Relaxed structures from a DFT study of an adlayer of atomic F on Si-terminated TiSi(210) (axes b < c < a)

They can include metastable forms and reference structures, such as a clean host or a free molecule. Learned potentials proposed many of the starting structures, and made any amorphous part.

A slab (FSi32Ti32), relaxed in rev-vdW-DF2 with the first 36 atoms held:
65
Lattice="10.9641 0 0 -4.5495 8.8918 0 0 0 25" pbc="T T F"
Si -0.157 1.901 6
Si 4.657 3.206 6
Si -2.432 6.347 6
Si 2.382 7.652 6
Ti 2.087 3.151 6.142
Ti 6.984 4.295 6.142
Ti -0.188 7.597 6.142
Ti 4.709 8.741 6.142
Ti 1.447 0.019 6.636
Ti 6.344 1.162 6.636
Ti -0.828 4.465 6.636
Ti 4.069 5.608 6.636
Si 3.774 1.107 6.778
Si 8.588 2.413 6.778
Si 1.499 5.553 6.778
Si 6.313 6.859 6.778
Si 8.401 0.67 8.426
Si 2.251 1.975 8.426
Si 6.126 5.116 8.426
Si -0.024 6.421 8.426
Ti -0.319 1.92 8.568
Ti 4.578 3.064 8.568
Ti -2.594 6.366 8.568
Ti 2.303 7.51 8.568
Ti 7.73 3.234 9.062
Ti 1.663 4.377 9.062
Ti 5.455 7.68 9.062
Ti -0.612 8.823 9.062
Si 6.182 1.181 9.204
Si -0.907 4.322 9.204
Si 3.907 5.627 9.204
Si -3.182 8.768 9.204
Si -0.155 0.744 10.852
Si 3.72 3.885 10.852
Si -2.43 5.19 10.852
Si 1.445 8.331 10.852
Ti 8.234 0.692 11.032
Ti 2.17 1.823 11.012
Ti 5.958 5.139 11.03
Ti -0.107 6.28 11.059
Ti 5.328 2.01 11.496
Ti -0.738 3.139 11.505
Ti 3.042 6.443 11.512
Ti -3.017 7.592 11.498
Si 7.632 3.134 11.619
Si 1.524 4.347 11.628
Si 5.344 7.579 11.621
Si -0.76 8.825 11.704
Ti -0.209 0.605 13.347
Ti -2.466 5.061 13.348
Ti 3.607 3.921 13.351
Ti 1.332 8.347 13.361
Si 1.315 2.707 13.48
Si 6.197 3.909 13.512
Si -0.962 7.167 13.546
Si 3.908 8.352 13.529
Ti 7.881 1.895 13.758
Ti 0.666 5.26 13.774
Ti 5.576 6.325 13.753
Si 5.288 1.831 14.149
Si -3.236 7.549 14.144
Ti 2.913 0.815 14.155
Si -0.914 3.155 14.181
Si 2.96 6.275 14.19
F 2.788 0.924 15.939

A slab (FSi32Ti32), relaxed in rev-vdW-DF2 with the first 36 atoms held:
65
Lattice="10.9641 0 0 -4.5495 8.8918 0 0 0 25" pbc="T T F"
Si -0.157 1.901 6
Si 4.657 3.206 6
Si -2.432 6.347 6
Si 2.382 7.652 6
Ti 2.087 3.151 6.142
Ti 6.984 4.295 6.142
Ti -0.188 7.597 6.142
Ti 4.709 8.741 6.142
Ti 1.447 0.019 6.636
Ti 6.344 1.162 6.636
Ti -0.828 4.465 6.636
Ti 4.069 5.608 6.636
Si 3.774 1.107 6.778
Si 8.588 2.413 6.778
Si 1.499 5.553 6.778
Si 6.313 6.859 6.778
Si 8.401 0.67 8.426
Si 2.251 1.975 8.426
Si 6.126 5.116 8.426
Si -0.024 6.421 8.426
Ti -0.319 1.92 8.568
Ti 4.578 3.064 8.568
Ti -2.594 6.366 8.568
Ti 2.303 7.51 8.568
Ti 7.73 3.234 9.062
Ti 1.663 4.377 9.062
Ti 5.455 7.68 9.062
Ti -0.612 8.823 9.062
Si 6.182 1.181 9.204
Si -0.907 4.322 9.204
Si 3.907 5.627 9.204
Si -3.182 8.768 9.204
Si -0.155 0.744 10.852
Si 3.72 3.885 10.852
Si -2.43 5.19 10.852
Si 1.445 8.331 10.852
Ti 8.229 0.698 11.03
Ti 2.171 1.821 11.036
Ti 5.954 5.137 11.024
Ti -0.102 6.267 11.039
Ti 5.314 2.002 11.501
Ti -0.753 3.14 11.512
Ti 3.054 6.436 11.534
Ti -3.017 7.587 11.507
Si 7.617 3.138 11.627
Si 1.516 4.339 11.633
Si 5.363 7.566 11.639
Si -0.756 8.789 11.626
Ti -0.217 0.628 13.347
Ti 3.567 3.878 13.331
Ti -2.498 5.072 13.356
Ti 1.307 8.354 13.36
Si 3.876 8.399 13.409
Si 1.295 2.709 13.537
Si 6.159 3.932 13.495
Si -0.972 7.16 13.529
Ti 2.929 0.815 13.77
Ti 7.85 1.915 13.78
Ti 0.646 5.246 13.791
Ti 5.554 6.366 13.88
Si 5.222 1.84 14.172
Si -0.949 3.175 14.188
Si 2.886 6.294 14.208
Si -3.216 7.621 14.184
F 4.27 6.324 15.49

A slab (F4Si32Ti32), relaxed in rev-vdW-DF2 with the first 36 atoms held:
68
Lattice="10.9641 0 0 -4.5495 8.8918 0 0 0 25" pbc="T T F"
Si -0.157 1.901 6
Si 4.657 3.206 6
Si -2.432 6.347 6
Si 2.382 7.652 6
Ti 2.087 3.151 6.142
Ti 6.984 4.295 6.142
Ti -0.188 7.597 6.142
Ti 4.709 8.741 6.142
Ti 1.447 0.019 6.636
Ti 6.344 1.162 6.636
Ti -0.828 4.465 6.636
Ti 4.069 5.608 6.636
Si 3.774 1.107 6.778
Si 8.588 2.413 6.778
Si 1.499 5.553 6.778
Si 6.313 6.859 6.778
Si 8.401 0.67 8.426
Si 2.251 1.975 8.426
Si 6.126 5.116 8.426
Si -0.024 6.421 8.426
Ti -0.319 1.92 8.568
Ti 4.578 3.064 8.568
Ti -2.594 6.366 8.568
Ti 2.303 7.51 8.568
Ti 7.73 3.234 9.062
Ti 1.663 4.377 9.062
Ti 5.455 7.68 9.062
Ti -0.612 8.823 9.062
Si 6.182 1.181 9.204
Si -0.907 4.322 9.204
Si 3.907 5.627 9.204
Si -3.182 8.768 9.204
Si -0.155 0.744 10.852
Si 3.72 3.885 10.852
Si -2.43 5.19 10.852
Si 1.445 8.331 10.852
Ti 8.246 0.664 11.013
Ti 2.157 1.855 11.014
Ti 5.971 5.11 11.013
Ti -0.118 6.301 11.014
Ti 5.346 2.025 11.477
Ti -0.712 3.151 11.478
Ti 3.071 6.47 11.478
Ti -2.987 7.597 11.478
Si 7.667 3.099 11.688
Si 1.517 4.406 11.688
Si 5.393 7.545 11.688
Si -0.758 8.852 11.689
Ti -0.181 0.62 13.351
Ti 3.602 3.941 13.354
Ti -2.456 5.066 13.351
Ti 1.327 8.387 13.354
Si 1.318 2.732 13.477
Si 6.193 3.917 13.473
Si -0.957 7.178 13.477
Si 3.918 8.363 13.472
Si 5.179 1.882 14.09
Si -0.927 3.105 14.091
Si 2.905 6.329 14.091
Si -3.202 7.551 14.091
Ti 2.876 0.807 14.157
Ti 7.821 1.861 14.153
Ti 0.602 5.253 14.156
Ti 5.546 6.306 14.153
F 2.744 0.912 15.929
F 7.824 1.685 15.924
F 0.47 5.358 15.927
F 5.551 6.13 15.924

A slab (F4Si32Ti32), relaxed in rev-vdW-DF2 with the first 36 atoms held:
68
Lattice="10.9641 0 0 -4.5495 8.8918 0 0 0 25" pbc="T T F"
Si -0.157 1.901 6
Si 4.657 3.206 6
Si -2.432 6.347 6
Si 2.382 7.652 6
Ti 2.087 3.151 6.142
Ti 6.984 4.295 6.142
Ti -0.188 7.597 6.142
Ti 4.709 8.741 6.142
Ti 1.447 0.019 6.636
Ti 6.344 1.162 6.636
Ti -0.828 4.465 6.636
Ti 4.069 5.608 6.636
Si 3.774 1.107 6.778
Si 8.588 2.413 6.778
Si 1.499 5.553 6.778
Si 6.313 6.859 6.778
Si 8.401 0.67 8.426
Si 2.251 1.975 8.426
Si 6.126 5.116 8.426
Si -0.024 6.421 8.426
Ti -0.319 1.92 8.568
Ti 4.578 3.064 8.568
Ti -2.594 6.366 8.568
Ti 2.303 7.51 8.568
Ti 7.73 3.234 9.062
Ti 1.663 4.377 9.062
Ti 5.455 7.68 9.062
Ti -0.612 8.823 9.062
Si 6.182 1.181 9.204
Si -0.907 4.322 9.204
Si 3.907 5.627 9.204
Si -3.182 8.768 9.204
Si -0.155 0.744 10.852
Si 3.72 3.885 10.852
Si -2.43 5.19 10.852
Si 1.445 8.331 10.852
Ti 8.236 0.683 10.996
Ti 2.158 1.849 11.019
Ti 5.97 5.113 11.025
Ti -0.115 6.295 11.033
Ti 5.338 2.02 11.476
Ti -0.719 3.146 11.478
Ti 3.074 6.458 11.503
Ti -2.995 7.596 11.503
Si 5.382 7.554 11.621
Si 7.657 3.105 11.684
Si 1.511 4.401 11.694
Si -0.761 8.84 11.692
Ti -0.186 0.603 13.341
Ti 3.592 3.904 13.326
Ti -2.472 5.06 13.347
Ti 1.321 8.387 13.368
Si 3.891 8.409 13.364
Si 1.309 2.717 13.478
Si 6.185 3.924 13.491
Si -0.959 7.165 13.5
Ti 5.551 6.354 13.852
Si 5.176 1.871 14.085
Ti 7.813 1.86 14.141
Si -0.931 3.107 14.099
Ti 2.871 0.8 14.164
Ti 0.619 5.234 14.195
Si 2.908 6.345 14.165
Si -3.221 7.521 14.153
F 4.227 6.3 15.441
F 2.733 0.907 15.937
F 7.831 1.662 15.914
F 0.507 5.358 15.97

A slab (F4Si32Ti32), relaxed in rev-vdW-DF2 with the first 36 atoms held:
68
Lattice="10.9641 0 0 -4.5495 8.8918 0 0 0 25" pbc="T T F"
Si -0.157 1.901 6
Si 4.657 3.206 6
Si -2.432 6.347 6
Si 2.382 7.652 6
Ti 2.087 3.151 6.142
Ti 6.984 4.295 6.142
Ti -0.188 7.597 6.142
Ti 4.709 8.741 6.142
Ti 1.447 0.019 6.636
Ti 6.344 1.162 6.636
Ti -0.828 4.465 6.636
Ti 4.069 5.608 6.636
Si 3.774 1.107 6.778
Si 8.588 2.413 6.778
Si 1.499 5.553 6.778
Si 6.313 6.859 6.778
Si 8.401 0.67 8.426
Si 2.251 1.975 8.426
Si 6.126 5.116 8.426
Si -0.024 6.421 8.426
Ti -0.319 1.92 8.568
Ti 4.578 3.064 8.568
Ti -2.594 6.366 8.568
Ti 2.303 7.51 8.568
Ti 7.73 3.234 9.062
Ti 1.663 4.377 9.062
Ti 5.455 7.68 9.062
Ti -0.612 8.823 9.062
Si 6.182 1.181 9.204
Si -0.907 4.322 9.204
Si 3.907 5.627 9.204
Si -3.182 8.768 9.204
Si -0.155 0.744 10.852
Si 3.72 3.885 10.852
Si -2.43 5.19 10.852
Si 1.445 8.331 10.852
Ti 8.245 0.678 11.01
Ti 2.163 1.831 11.003
Ti 5.967 5.118 11.016
Ti -0.113 6.29 11.03
Ti 5.339 2.024 11.475
Ti -0.734 3.148 11.483
Ti 3.065 6.455 11.498
Ti -2.975 7.59 11.452
Si 1.515 4.368 11.601
Si 7.658 3.105 11.685
Si 5.398 7.547 11.706
Si -0.764 8.85 11.679
Ti 3.585 3.957 13.342
Ti -2.469 5.093 13.326
Ti 1.298 8.39 13.348
Si 1.305 2.749 13.434
Si 3.85 8.34 13.423
Si 6.179 3.934 13.466
Si -0.949 7.183 13.494
Ti -0.231 0.603 13.681
Ti 0.634 5.271 13.75
Ti 2.867 0.805 14.117
Si 5.175 1.895 14.097
Ti 7.822 1.894 14.133
Si -0.915 3.278 14.097
Si -3.179 7.484 14.057
Si 2.862 6.319 14.151
Ti 5.522 6.314 14.165
F 10.568 0.648 15.472
F 2.684 0.894 15.885
F 7.862 1.749 15.901
F 5.523 6.179 15.938

A slab (F6Si32Ti32), relaxed in rev-vdW-DF2 with the first 36 atoms held:
70
Lattice="10.9641 0 0 -4.5495 8.8918 0 0 0 25" pbc="T T F"
Si -0.157 1.901 6
Si 4.657 3.206 6
Si -2.432 6.347 6
Si 2.382 7.652 6
Ti 2.087 3.151 6.142
Ti 6.984 4.295 6.142
Ti -0.188 7.597 6.142
Ti 4.709 8.741 6.142
Ti 1.447 0.019 6.636
Ti 6.344 1.162 6.636
Ti -0.828 4.465 6.636
Ti 4.069 5.608 6.636
Si 3.774 1.107 6.778
Si 8.588 2.413 6.778
Si 1.499 5.553 6.778
Si 6.313 6.859 6.778
Si 8.401 0.67 8.426
Si 2.251 1.975 8.426
Si 6.126 5.116 8.426
Si -0.024 6.421 8.426
Ti -0.319 1.92 8.568
Ti 4.578 3.064 8.568
Ti -2.594 6.366 8.568
Ti 2.303 7.51 8.568
Ti 7.73 3.234 9.062
Ti 1.663 4.377 9.062
Ti 5.455 7.68 9.062
Ti -0.612 8.823 9.062
Si 6.182 1.181 9.204
Si -0.907 4.322 9.204
Si 3.907 5.627 9.204
Si -3.182 8.768 9.204
Si -0.155 0.744 10.852
Si 3.72 3.885 10.852
Si -2.43 5.19 10.852
Si 1.445 8.331 10.852
Ti 8.241 0.677 11.007
Ti 2.159 1.847 11.013
Ti 5.967 5.112 11.002
Ti -0.113 6.29 10.986
Ti -2.961 7.598 11.447
Ti 5.348 2.043 11.455
Ti -0.725 3.154 11.454
Ti 3.08 6.456 11.455
Si 7.66 3.093 11.673
Si 1.509 4.4 11.673
Si 5.409 7.542 11.695
Si -0.749 8.869 11.69
Ti 3.578 3.911 13.327
Ti -2.488 5.055 13.321
Si 1.287 2.724 13.445
Si 6.171 3.947 13.438
Si -0.99 7.13 13.379
Si 3.85 8.308 13.38
Ti -0.243 0.579 13.699
Ti 1.256 8.367 13.723
Si -0.971 3.18 14.031
Si 2.937 6.234 14.038
Ti 2.858 0.78 14.123
Ti 7.771 1.87 14.121
Si 5.122 1.978 14.069
Ti 0.584 5.228 14.144
Si -3.173 7.457 14.059
Ti 5.521 6.307 14.165
F 10.531 0.564 15.481
F 1.174 8.275 15.507
F 2.72 0.837 15.887
F 7.773 1.691 15.878
F 0.478 5.375 15.904
F 5.557 6.157 15.931

A slab (F6Si32Ti32), relaxed in rev-vdW-DF2 with the first 36 atoms held:
70
Lattice="10.9641 0 0 -4.5495 8.8918 0 0 0 25" pbc="T T F"
Si -0.157 1.901 6
Si 4.657 3.206 6
Si -2.432 6.347 6
Si 2.382 7.652 6
Ti 2.087 3.151 6.142
Ti 6.984 4.295 6.142
Ti -0.188 7.597 6.142
Ti 4.709 8.741 6.142
Ti 1.447 0.019 6.636
Ti 6.344 1.162 6.636
Ti -0.828 4.465 6.636
Ti 4.069 5.608 6.636
Si 3.774 1.107 6.778
Si 8.588 2.413 6.778
Si 1.499 5.553 6.778
Si 6.313 6.859 6.778
Si 8.401 0.67 8.426
Si 2.251 1.975 8.426
Si 6.126 5.116 8.426
Si -0.024 6.421 8.426
Ti -0.319 1.92 8.568
Ti 4.578 3.064 8.568
Ti -2.594 6.366 8.568
Ti 2.303 7.51 8.568
Ti 7.73 3.234 9.062
Ti 1.663 4.377 9.062
Ti 5.455 7.68 9.062
Ti -0.612 8.823 9.062
Si 6.182 1.181 9.204
Si -0.907 4.322 9.204
Si 3.907 5.627 9.204
Si -3.182 8.768 9.204
Si -0.155 0.744 10.852
Si 3.72 3.885 10.852
Si -2.43 5.19 10.852
Si 1.445 8.331 10.852
Ti 8.246 0.659 11.022
Ti 2.154 1.841 11.028
Ti 5.96 5.143 10.973
Ti -0.103 6.286 10.991
Ti -0.728 3.152 11.497
Ti 3.067 6.463 11.469
Ti -3.002 7.586 11.454
Si 7.629 3.097 11.587
Si 1.516 4.396 11.685
Si 5.378 7.549 11.686
Si -0.779 8.817 11.687
Ti 5.283 1.979 11.788
Ti -0.203 0.602 13.345
Si 6.215 4.037 13.3
Ti -2.433 5.013 13.322
Ti 3.595 3.93 13.394
Si -0.996 7.097 13.393
Ti 1.298 8.306 13.357
Si 1.3 2.715 13.457
Si 3.893 8.367 13.498
Ti 7.905 1.944 13.794
Ti 2.803 0.731 14.068
Si 2.892 6.304 14.078
Ti 5.52 6.317 14.146
Si -3.218 7.506 14.067
Si -0.913 3.077 14.159
Ti 0.592 5.243 14.166
Si 5.364 1.943 14.366
F 4.956 0.419 15.131
F 4.35 2.896 15.321
F 6.713 2.016 15.486
F 2.463 0.983 15.811
F 0.437 5.38 15.934
F 5.51 6.084 15.913

A slab (F6Si32Ti32), relaxed in rev-vdW-DF2 with the first 36 atoms held:
70
Lattice="10.9641 0 0 -4.5495 8.8918 0 0 0 25" pbc="T T F"
Si -0.157 1.901 6
Si 4.657 3.206 6
Si -2.432 6.347 6
Si 2.382 7.652 6
Ti 2.087 3.151 6.142
Ti 6.984 4.295 6.142
Ti -0.188 7.597 6.142
Ti 4.709 8.741 6.142
Ti 1.447 0.019 6.636
Ti 6.344 1.162 6.636
Ti -0.828 4.465 6.636
Ti 4.069 5.608 6.636
Si 3.774 1.107 6.778
Si 8.588 2.413 6.778
Si 1.499 5.553 6.778
Si 6.313 6.859 6.778
Si 8.401 0.67 8.426
Si 2.251 1.975 8.426
Si 6.126 5.116 8.426
Si -0.024 6.421 8.426
Ti -0.319 1.92 8.568
Ti 4.578 3.064 8.568
Ti -2.594 6.366 8.568
Ti 2.303 7.51 8.568
Ti 7.73 3.234 9.062
Ti 1.663 4.377 9.062
Ti 5.455 7.68 9.062
Ti -0.612 8.823 9.062
Si 6.182 1.181 9.204
Si -0.907 4.322 9.204
Si 3.907 5.627 9.204
Si -3.182 8.768 9.204
Si -0.155 0.744 10.852
Si 3.72 3.885 10.852
Si -2.43 5.19 10.852
Si 1.445 8.331 10.852
Ti 8.24 0.679 11.024
Ti 2.163 1.849 11.003
Ti 5.965 5.12 10.989
Ti -0.12 6.3 11
Ti 5.346 2.047 11.452
Ti -0.735 3.123 11.505
Ti 3.083 6.465 11.458
Ti -2.972 7.601 11.465
Si 7.649 3.108 11.664
Si 1.502 4.415 11.675
Si 5.401 7.549 11.678
Si -0.746 8.867 11.698
Ti 3.601 3.961 13.317
Ti -0.181 0.625 13.374
Si 1.365 2.753 13.415
Si 6.168 3.965 13.421
Ti -2.492 5.052 13.363
Si -1.01 7.146 13.411
Si 3.909 8.337 13.421
Ti 1.273 8.388 13.687
Si 2.961 6.276 14.047
Ti 2.868 0.817 14.135
Ti 7.74 1.89 14.082
Si 5.124 2.007 14.062
Si -0.904 3.223 14.113
Si -3.217 7.568 14.081
Ti 0.631 5.268 14.166
Ti 5.542 6.323 14.163
F -0.764 1.762 15.123
F 1.158 8.302 15.477
F 2.741 0.912 15.903
F 7.653 1.751 15.852
F 0.507 5.371 15.932
F 5.577 6.14 15.929

A slab (F6Si32Ti32), relaxed in rev-vdW-DF2 with the first 36 atoms held:
70
Lattice="10.9641 0 0 -4.5495 8.8918 0 0 0 25" pbc="T T F"
Si -0.157 1.901 6
Si 4.657 3.206 6
Si -2.432 6.347 6
Si 2.382 7.652 6
Ti 2.087 3.151 6.142
Ti 6.984 4.295 6.142
Ti -0.188 7.597 6.142
Ti 4.709 8.741 6.142
Ti 1.447 0.019 6.636
Ti 6.344 1.162 6.636
Ti -0.828 4.465 6.636
Ti 4.069 5.608 6.636
Si 3.774 1.107 6.778
Si 8.588 2.413 6.778
Si 1.499 5.553 6.778
Si 6.313 6.859 6.778
Si 8.401 0.67 8.426
Si 2.251 1.975 8.426
Si 6.126 5.116 8.426
Si -0.024 6.421 8.426
Ti -0.319 1.92 8.568
Ti 4.578 3.064 8.568
Ti -2.594 6.366 8.568
Ti 2.303 7.51 8.568
Ti 7.73 3.234 9.062
Ti 1.663 4.377 9.062
Ti 5.455 7.68 9.062
Ti -0.612 8.823 9.062
Si 6.182 1.181 9.204
Si -0.907 4.322 9.204
Si 3.907 5.627 9.204
Si -3.182 8.768 9.204
Si -0.155 0.744 10.852
Si 3.72 3.885 10.852
Si -2.43 5.19 10.852
Si 1.445 8.331 10.852
Ti 8.246 0.654 11.018
Ti 2.167 1.843 11.015
Ti 5.973 5.113 10.988
Ti -0.101 6.283 10.984
Ti 5.308 2.039 11.495
Ti -0.704 3.152 11.474
Ti 3.074 6.469 11.454
Ti -2.981 7.598 11.461
Si 7.67 3.075 11.674
Si 1.527 4.405 11.681
Si 5.397 7.536 11.681
Si -0.749 8.838 11.671
Ti -0.174 0.602 13.343
Ti -2.42 5.031 13.334
Si 1.316 2.712 13.437
Ti 3.613 3.917 13.364
Si 6.254 3.966 13.391
Si -0.988 7.12 13.384
Si 3.922 8.335 13.454
Ti 1.275 8.345 13.698
Si 2.974 6.235 14.03
Ti 2.863 0.742 14.077
Si 5.258 1.934 14.111
Ti 7.854 1.872 14.148
Si -0.901 3.088 14.102
Si -3.19 7.514 14.073
Ti 0.616 5.225 14.151
Ti 5.557 6.296 14.151
F 4.233 2.901 15.173
F 1.185 8.2 15.492
F 2.772 0.778 15.853
F 7.816 1.675 15.914
F 0.495 5.34 15.913
F 5.585 6.098 15.916

A slab (F8Si32Ti32), relaxed in rev-vdW-DF2 with the first 36 atoms held:
72
Lattice="10.9641 0 0 -4.5495 8.8918 0 0 0 25" pbc="T T F"
Si -0.157 1.901 6
Si 4.657 3.206 6
Si -2.432 6.347 6
Si 2.382 7.652 6
Ti 2.087 3.151 6.142
Ti 6.984 4.295 6.142
Ti -0.188 7.597 6.142
Ti 4.709 8.741 6.142
Ti 1.447 0.019 6.636
Ti 6.344 1.162 6.636
Ti -0.828 4.465 6.636
Ti 4.069 5.608 6.636
Si 3.774 1.107 6.778
Si 8.588 2.413 6.778
Si 1.499 5.553 6.778
Si 6.313 6.859 6.778
Si 8.401 0.67 8.426
Si 2.251 1.975 8.426
Si 6.126 5.116 8.426
Si -0.024 6.421 8.426
Ti -0.319 1.92 8.568
Ti 4.578 3.064 8.568
Ti -2.594 6.366 8.568
Ti 2.303 7.51 8.568
Ti 7.73 3.234 9.062
Ti 1.663 4.377 9.062
Ti 5.455 7.68 9.062
Ti -0.612 8.823 9.062
Si 6.182 1.181 9.204
Si -0.907 4.322 9.204
Si 3.907 5.627 9.204
Si -3.182 8.768 9.204
Si -0.155 0.744 10.852
Si 3.72 3.885 10.852
Si -2.43 5.19 10.852
Si 1.445 8.331 10.852
Ti 8.238 0.71 10.957
Ti 2.172 1.838 11
Ti 5.961 5.111 11.031
Ti -0.097 6.257 10.984
Ti -0.739 3.142 11.446
Ti 5.335 2.008 11.494
Si 5.332 7.541 11.601
Si -0.771 8.813 11.588
Si 7.642 3.108 11.684
Si 1.492 4.351 11.687
Ti 2.998 6.419 11.741
Ti -3.055 7.581 11.72
Si 3.843 8.502 13.241
Ti -0.242 0.587 13.324
Si -0.877 7.097 13.296
Si 1.265 2.622 13.42
Ti 3.536 3.844 13.366
Ti -2.491 5.031 13.366
Ti 1.287 8.416 13.376
Si 6.122 3.935 13.475
Ti 2.978 0.805 13.79
Ti 5.609 6.455 13.826
Si -0.963 3.062 14.055
Ti 0.533 5.148 14.062
Si 5.149 1.889 14.158
Ti 7.779 1.888 14.154
Si 3.073 6.402 14.328
Si -3.013 7.633 14.297
F 2.65 4.868 15.105
F 6.364 8.116 15.056
F -3.076 6.216 15.271
F 1.996 7.316 15.267
F 4.357 6.502 15.499
F -2.256 8.635 15.499
F 0.14 5.383 15.802
F 7.777 1.663 15.925

A slab (F8Si32Ti32), relaxed in rev-vdW-DF2 with the first 36 atoms held:
72
Lattice="10.9641 0 0 -4.5495 8.8918 0 0 0 25" pbc="T T F"
Si -0.157 1.901 6
Si 4.657 3.206 6
Si -2.432 6.347 6
Si 2.382 7.652 6
Ti 2.087 3.151 6.142
Ti 6.984 4.295 6.142
Ti -0.188 7.597 6.142
Ti 4.709 8.741 6.142
Ti 1.447 0.019 6.636
Ti 6.344 1.162 6.636
Ti -0.828 4.465 6.636
Ti 4.069 5.608 6.636
Si 3.774 1.107 6.778
Si 8.588 2.413 6.778
Si 1.499 5.553 6.778
Si 6.313 6.859 6.778
Si 8.401 0.67 8.426
Si 2.251 1.975 8.426
Si 6.126 5.116 8.426
Si -0.024 6.421 8.426
Ti -0.319 1.92 8.568
Ti 4.578 3.064 8.568
Ti -2.594 6.366 8.568
Ti 2.303 7.51 8.568
Ti 7.73 3.234 9.062
Ti 1.663 4.377 9.062
Ti 5.455 7.68 9.062
Ti -0.612 8.823 9.062
Si 6.182 1.181 9.204
Si -0.907 4.322 9.204
Si 3.907 5.627 9.204
Si -3.182 8.768 9.204
Si -0.155 0.744 10.852
Si 3.72 3.885 10.852
Si -2.43 5.19 10.852
Si 1.445 8.331 10.852
Ti 8.229 0.671 11.029
Ti 2.181 1.807 10.986
Ti 5.962 5.162 10.974
Ti -0.094 6.271 10.981
Ti 3.052 6.45 11.494
Ti -3.026 7.599 11.479
Si 7.603 3.103 11.612
Si 1.502 4.353 11.591
Si -0.778 8.792 11.622
Ti 5.28 1.978 11.716
Ti -0.784 3.128 11.748
Si 5.359 7.56 11.691
Si 1.412 2.619 13.308
Si 6.101 4.071 13.276
Ti -2.525 5.029 13.338
Si -0.996 7.019 13.308
Ti -0.249 0.597 13.356
Ti 3.543 3.983 13.36
Ti 1.233 8.307 13.355
Si 3.828 8.396 13.481
Ti 7.835 2.003 13.838
Ti 0.699 5.224 13.795
Ti 2.948 0.685 13.852
Si 2.863 6.346 14.161
Ti 5.51 6.379 14.175
Si -3.197 7.53 14.169
Si 5.29 1.984 14.292
Si -0.75 3.149 14.319
F 4.753 0.411 15.078
F 8.639 3.583 15.101
F -0.67 1.761 15.327
F 4.128 2.783 15.273
F 6.527 2.032 15.507
F 0.008 4.201 15.501
F -2.415 8.524 15.47
F 5.526 6.188 15.953

A slab (F10Si32Ti32), relaxed in rev-vdW-DF2 with the first 36 atoms held:
74
Lattice="10.9641 0 0 -4.5495 8.8918 0 0 0 25" pbc="T T F"
Si -0.157 1.901 6
Si 4.657 3.206 6
Si -2.432 6.347 6
Si 2.382 7.652 6
Ti 2.087 3.151 6.142
Ti 6.984 4.295 6.142
Ti -0.188 7.597 6.142
Ti 4.709 8.741 6.142
Ti 1.447 0.019 6.636
Ti 6.344 1.162 6.636
Ti -0.828 4.465 6.636
Ti 4.069 5.608 6.636
Si 3.774 1.107 6.778
Si 8.588 2.413 6.778
Si 1.499 5.553 6.778
Si 6.313 6.859 6.778
Si 8.401 0.67 8.426
Si 2.251 1.975 8.426
Si 6.126 5.116 8.426
Si -0.024 6.421 8.426
Ti -0.319 1.92 8.568
Ti 4.578 3.064 8.568
Ti -2.594 6.366 8.568
Ti 2.303 7.51 8.568
Ti 7.73 3.234 9.062
Ti 1.663 4.377 9.062
Ti 5.455 7.68 9.062
Ti -0.612 8.823 9.062
Si 6.182 1.181 9.204
Si -0.907 4.322 9.204
Si 3.907 5.627 9.204
Si -3.182 8.768 9.204
Si -0.155 0.744 10.852
Si 3.72 3.885 10.852
Si -2.43 5.19 10.852
Si 1.445 8.331 10.852
Ti 8.24 0.713 10.956
Ti 2.167 1.828 11.007
Ti 5.953 5.149 10.986
Ti -0.087 6.25 10.967
Ti -0.751 3.14 11.474
Si 7.61 3.116 11.589
Si 5.314 7.552 11.595
Si -0.786 8.794 11.6
Ti 5.29 1.973 11.722
Si 1.493 4.338 11.685
Ti 2.997 6.405 11.734
Ti -3.069 7.578 11.683
Si -0.919 7.011 13.238
Si 3.818 8.504 13.241
Ti -0.266 0.575 13.332
Si 6.136 4.056 13.309
Ti -2.468 4.982 13.348
Si 1.265 2.584 13.414
Ti 3.514 3.838 13.39
Ti 1.246 8.327 13.377
Ti 2.995 0.749 13.813
Ti 7.843 1.982 13.797
Ti 5.588 6.485 13.821
Si -0.941 3.033 14.134
Ti 0.549 5.142 14.061
Si 5.334 1.991 14.306
Si 3.065 6.418 14.319
Si -3.021 7.6 14.269
F 6.354 8.128 15.05
F 4.742 0.461 15.063
F 2.591 4.912 15.095
F -3.148 6.178 15.237
F 4.244 2.826 15.324
F 2.023 7.35 15.284
F 6.621 1.965 15.502
F 4.356 6.482 15.499
F -2.258 8.543 15.499
F 0.127 5.399 15.796
